Relaxed structures: PtAl with Ga on 5 of 12 Al sites

The cell and atoms relaxed within their starting symmetry. The learned potential PET-MAD chose the sites of any additives.

The crystal (Al7Ga5Pt12), relaxed in r2SCAN:
24
Lattice="6.9191 0.0006 -0.0004 -3.4591 5.9929 -0.0001 -0.0005 -0.0005 8.482" pbc="T T T"
Al 2.806 2.375 0.434
Al -1.736 4.246 0.433
Ga 2.378 5.354 0.436
Pt 3.437 0.001 1.301
Ga 0.01 2.01 1.497
Pt 4.514 2.623 2.372
Pt 1.732 3.771 2.398
Pt -2.757 5.605 2.4
Ga 5.176 0.259 3.274
Al 2.381 1.38 3.271
Al -0.647 4.373 3.271
Pt 0.011 2.016 4.129
Ga 3.468 3.981 4.326
Pt 4.123 1.6 5.238
Pt 1.037 4.587 5.243
Pt -1.708 5.769 5.217
Ga 6.281 0.38 6.103
Al 1.733 2.24 6.098
Al -1.08 3.367 6.098
Pt 3.469 3.976 6.952
Al 3.448 0.001 7.163
Pt 1.085 0.616 8.045
Pt 0.649 3.612 8.026
Pt 5.166 1.781 8.053
